Relaxed structures from a DFT study of these cases:
- the reaction Hf(NH2)3* + F* + NH3(g) → Hf(NH2)4* + HF(g) at a top Hf atom (originally bonded to already come out onto the surface, 6.3 Å from its site, and has 6 F) on fluorinated monoclinic HfO2(-111), with 18.3 F per nm²
- the reaction Hf(NH2)4* → Hf vacancy + Hf(NH2)4(g) at a top Hf atom (originally bonded to already come out onto the surface, 6.3 Å from its site, and has 6 F) on fluorinated monoclinic HfO2(-111), with 18.3 F per nm²
- the reaction Hf* + 4 F* → Hf vacancy + HfF4(g) at a top Hf atom (originally bonded to already come out onto the surface, 6.3 Å from its site, and has 6 F) on fluorinated monoclinic HfO2(-111), with 18.3 F per nm²
- the reaction Hf* + 4 F* + 4 NH3(g) → Hf vacancy + Hf(NH2)4(g) + 4 HF(g) at a top Hf atom (originally bonded to already come out onto the surface, 6.3 Å from its site, and has 6 F) on fluorinated monoclinic HfO2(-111), with 18.3 F per nm²
- a top Hf atom (originally bonded to already come out onto the surface, 6.3 Å from its site, and has 6 F) carrying 3 NH2 (the surface has 3 F fewer) on fluorinated monoclinic HfO2(-111), with 18.3 F per nm²
- a top Hf atom (originally bonded to already come out onto the surface, 6.3 Å from its site, and has 6 F) carrying 4 NH2 (the surface has 4 F fewer) on fluorinated monoclinic HfO2(-111), with 18.3 F per nm²

They can include metastable forms and reference structures, such as a clean host or a free molecule. Learned potentials proposed many of the starting structures, and made any amorphous part.

A slab (44 F, 8 H, 36 Hf, 4 N and 48 O atoms), relaxed in r2SCAN+rVV10 with the first 48 atoms held:
140
Lattice="11.8704 0 0 -4.9449 11.0328 0 0 0 30" pbc="T T F"
F 9.338 1.95 6.002
F 3.736 5.632 6
F -1.868 9.308 6
F 6.496 1.331 6.55
F 0.893 5.012 6.549
F 7.156 8.689 6.55
F 2.478 2.904 6.79
F 8.741 6.584 6.793
F 3.136 10.257 6.793
F -0.059 2.375 6.91
F 6.208 6.051 6.912
F 0.603 9.726 6.913
F 7.902 3.656 7.112
F 2.297 7.333 7.113
F -3.308 11.009 7.113
F 10.588 0.273 7.436
F 4.982 3.952 7.436
F -0.624 7.63 7.437
O 4.238 0.622 7.831
Hf 9.644 2.478 7.787
O -1.368 4.301 7.831
Hf 4.039 6.155 7.787
O 4.898 7.978 7.832
Hf -1.566 9.832 7.787
Hf 6.326 0.195 8.047
Hf 0.721 3.875 8.045
Hf 6.986 7.552 8.046
Hf 3.796 2.488 8.232
Hf -1.809 6.166 8.234
Hf 4.457 9.844 8.233
F 8.348 0.873 8.5
F 2.743 4.551 8.499
F -2.862 8.229 8.502
Hf 0.484 0.349 8.714
Hf 6.749 4.027 8.713
Hf 1.143 7.705 8.713
F 1.806 2.053 8.871
O 5.873 2.157 8.941
F 8.072 5.729 8.873
O 0.267 5.835 8.941
F 2.467 9.407 8.875
O 6.533 9.512 8.942
O -0.677 2.062 9.205
O 5.588 5.74 9.205
O -0.017 9.419 9.206
O 8.494 3.226 9.455
O 2.889 6.904 9.455
O -2.716 10.583 9.456
O 3.792 2.905 10.185
O -1.798 6.578 10.181
O 4.485 10.303 10.159
O 6.597 0.197 10.481
O 1.008 3.868 10.521
O 7.27 7.559 10.491
O 0.213 0.261 10.805
O 6.483 3.95 10.815
O 0.876 7.613 10.825
Hf 5.474 1.996 11.109
Hf -0.105 5.662 11.134
Hf 6.157 9.318 11.088
O 4.853 7.775 11.209
O 4.201 0.418 11.268
Hf -0.267 2.309 11.251
O -1.375 4.083 11.308
Hf 5.971 6 11.297
Hf 0.37 9.679 11.292
Hf 8.542 3.509 11.519
O 4.023 5.355 11.543
Hf 2.927 7.133 11.493
O -1.577 9.045 11.547
Hf -2.678 10.836 11.497
O 9.67 1.695 11.618
Hf 8.369 0.12 11.699
Hf -2.839 7.466 11.747
Hf 2.78 3.77 11.808
O 8.018 5.553 12.01
O 2.434 9.225 11.986
O 1.749 1.824 12.052
O 7.241 1.912 12.271
O -3.98 9.277 12.332
O 1.637 5.579 12.357
O 5.09 10.149 12.624
O 4.482 2.846 12.689
O -1.173 6.538 12.664
O 5.97 6.343 13.341
F -0.177 2.576 13.362
O 0.447 9.991 13.356
O 8.715 3.68 13.6
O 3.257 7.366 13.561
O -2.308 10.948 13.617
O 8.049 0.038 13.891
O 2.372 3.623 13.938
O -3.249 7.355 13.913
Hf 7.653 5.4 14.106
Hf 2.173 9.112 14.057
Hf 1.506 1.657 14.205
F 0.781 7.468 14.167
O 0.193 0.084 14.36
Hf 7.699 2.12 14.429
O 6.458 3.778 14.54
F -0.039 5.117 14.505
F 6.224 8.741 14.549
Hf -3.53 9.358 14.529
F 5.697 1.31 14.619
Hf 5.164 10.745 14.583
Hf 1.971 5.615 14.651
Hf -1.26 6.85 14.715
F 9.789 1.672 14.783
Hf 4.52 3.374 14.772
O 4.029 5.274 14.959
Hf 4.834 7.083 15.035
O -1.547 8.858 15.011
Hf -0.625 10.672 15.06
F 3.376 1.669 15.162
F 3.943 9.138 15.192
F 9.26 5.5 15.472
F 6.658 6.207 15.724
F 1.186 9.691 15.709
F 2.655 7.183 15.855
F -2.718 10.883 15.957
N 0.72 2.066 16.237
H -0.202 2.501 16.17
F 7.761 1.898 16.324
F 1.755 4.721 16.331
F -0.377 6.829 16.422
F 4.751 3.13 16.645
H 1.279 2.779 16.715
N 7.746 9.067 16.65
N 5.377 10.734 16.729
F 4.558 0.054 16.906
F 5.087 7.687 16.863
H 6.998 8.409 16.864
H 9.729 0.404 17.174
H -3.313 8.761 17.189
H 5.115 9.851 17.169
Hf 0.61 0.185 17.45
H 3.159 0.018 18.406
N 2.192 0.163 18.676
F 11.459 0.755 18.952
H 2.139 0.313 19.675

A slab (44 F, 8 H, 36 Hf, 4 N and 48 O atoms), relaxed in r2SCAN+rVV10 with the first 48 atoms held:
140
Lattice="11.8704 0 0 -4.9449 11.0328 0 0 0 30" pbc="T T F"
F 9.338 1.95 6.002
F 3.736 5.632 6
F -1.868 9.308 6
F 6.496 1.331 6.55
F 0.893 5.012 6.549
F 7.156 8.689 6.55
F 2.478 2.904 6.79
F 8.741 6.584 6.793
F 3.136 10.257 6.793
F -0.059 2.375 6.91
F 6.208 6.051 6.912
F 0.603 9.726 6.913
F 7.902 3.656 7.112
F 2.297 7.333 7.113
F -3.308 11.009 7.113
F 10.588 0.273 7.436
F 4.982 3.952 7.436
F -0.624 7.63 7.437
O 4.238 0.622 7.831
Hf 9.644 2.478 7.787
O -1.368 4.301 7.831
Hf 4.039 6.155 7.787
O 4.898 7.978 7.832
Hf -1.566 9.832 7.787
Hf 6.326 0.195 8.047
Hf 0.721 3.875 8.045
Hf 6.986 7.552 8.046
Hf 3.796 2.488 8.232
Hf -1.809 6.166 8.234
Hf 4.457 9.844 8.233
F 8.348 0.873 8.5
F 2.743 4.551 8.499
F -2.862 8.229 8.502
Hf 0.484 0.349 8.714
Hf 6.749 4.027 8.713
Hf 1.143 7.705 8.713
F 1.806 2.053 8.871
O 5.873 2.157 8.941
F 8.072 5.729 8.873
O 0.267 5.835 8.941
F 2.467 9.407 8.875
O 6.533 9.512 8.942
O -0.677 2.062 9.205
O 5.588 5.74 9.205
O -0.017 9.419 9.206
O 8.494 3.226 9.455
O 2.889 6.904 9.455
O -2.716 10.583 9.456
O 3.788 2.908 10.189
O -1.795 6.572 10.176
O 4.484 10.307 10.158
O 6.59 0.206 10.478
O 1.007 3.859 10.519
O 7.271 7.558 10.479
O 0.214 0.261 10.805
O 6.483 3.948 10.814
O 0.872 7.61 10.821
Hf 5.465 2.001 11.112
Hf -0.082 5.65 11.116
Hf 6.148 9.319 11.087
O 4.86 7.771 11.194
O 4.197 0.419 11.271
Hf -0.269 2.304 11.253
O -1.37 4.083 11.32
Hf 5.967 5.995 11.292
Hf 0.371 9.68 11.292
Hf 8.542 3.509 11.519
O 4.03 5.352 11.54
Hf 2.925 7.131 11.502
O -1.579 9.041 11.548
Hf -2.678 10.833 11.496
O 9.664 1.697 11.607
Hf 8.362 0.124 11.697
Hf -2.858 7.469 11.719
Hf 2.775 3.78 11.83
O 8.018 5.552 12.009
O 2.424 9.236 11.967
O 1.755 1.817 12.062
O 7.237 1.918 12.273
O 1.653 5.578 12.341
O -3.985 9.273 12.327
O -1.185 6.538 12.633
O 5.089 10.156 12.623
O 4.472 2.852 12.703
O 5.972 6.321 13.343
F -0.198 2.504 13.365
O 0.454 10.011 13.355
O 3.336 7.443 13.529
O 8.709 3.683 13.612
O -2.301 10.915 13.627
O 8.049 0.041 13.888
O -3.236 7.349 13.885
O 2.332 3.613 13.966
F 0.813 7.468 13.975
Hf 2.195 9.115 14.046
Hf 7.658 5.401 14.111
Hf 1.507 1.635 14.208
F -0.072 5 14.329
O 0.208 0.049 14.372
Hf 7.686 2.121 14.435
O 6.444 3.784 14.548
F 6.226 8.728 14.545
Hf -3.521 9.331 14.529
F 5.694 1.308 14.631
Hf -1.208 6.831 14.609
Hf 5.169 10.741 14.587
F 9.779 1.665 14.793
Hf 4.496 3.387 14.78
Hf 1.855 5.583 14.793
O 3.958 5.283 14.958
Hf 4.818 7.072 15.004
O -1.512 8.798 15.04
Hf -0.613 10.649 15.058
F 3.374 1.654 15.165
F 3.941 9.158 15.223
F 9.325 5.546 15.469
F 6.672 6.209 15.722
F 1.167 9.621 15.703
F 2.622 7.212 15.816
F -2.682 10.822 15.972
F 0.092 6.606 16.106
H -0.221 2.415 16.182
F 7.761 1.91 16.332
N 0.71 2 16.253
F 1.771 4.592 16.415
H 1.257 2.715 16.739
F 4.723 3.154 16.655
N 7.745 9.026 16.655
N 5.393 10.745 16.732
F 5.055 7.65 16.847
F 4.609 0.071 16.892
H 6.981 8.38 16.853
H 9.76 0.434 17.167
H -3.322 8.69 17.186
H 5.107 9.877 17.185
Hf 0.638 0.124 17.469
H 3.218 0.082 18.369
N 2.251 0.174 18.66
F 11.506 0.584 19.02
H 2.213 0.338 19.657

A molecule (8 H, 1 Hf and 4 N atoms), relaxed in r2SCAN+rVV10:
13
pbc="F F F"
Hf 0 0 0.003
N 0.546 1.865 -0.583
H -0.047 2.484 -1.121
H 1.388 2.368 -0.343
N 0.304 -1.314 -1.513
H 0.372 -2.315 -1.387
H 0.481 -1.107 -2.485
N 1.117 -0.592 1.591
H 2.056 -0.962 1.517
H 0.839 -0.639 2.561
N -1.967 0.042 0.499
H -2.4 0.78 1.038
H -2.688 -0.61 0.224
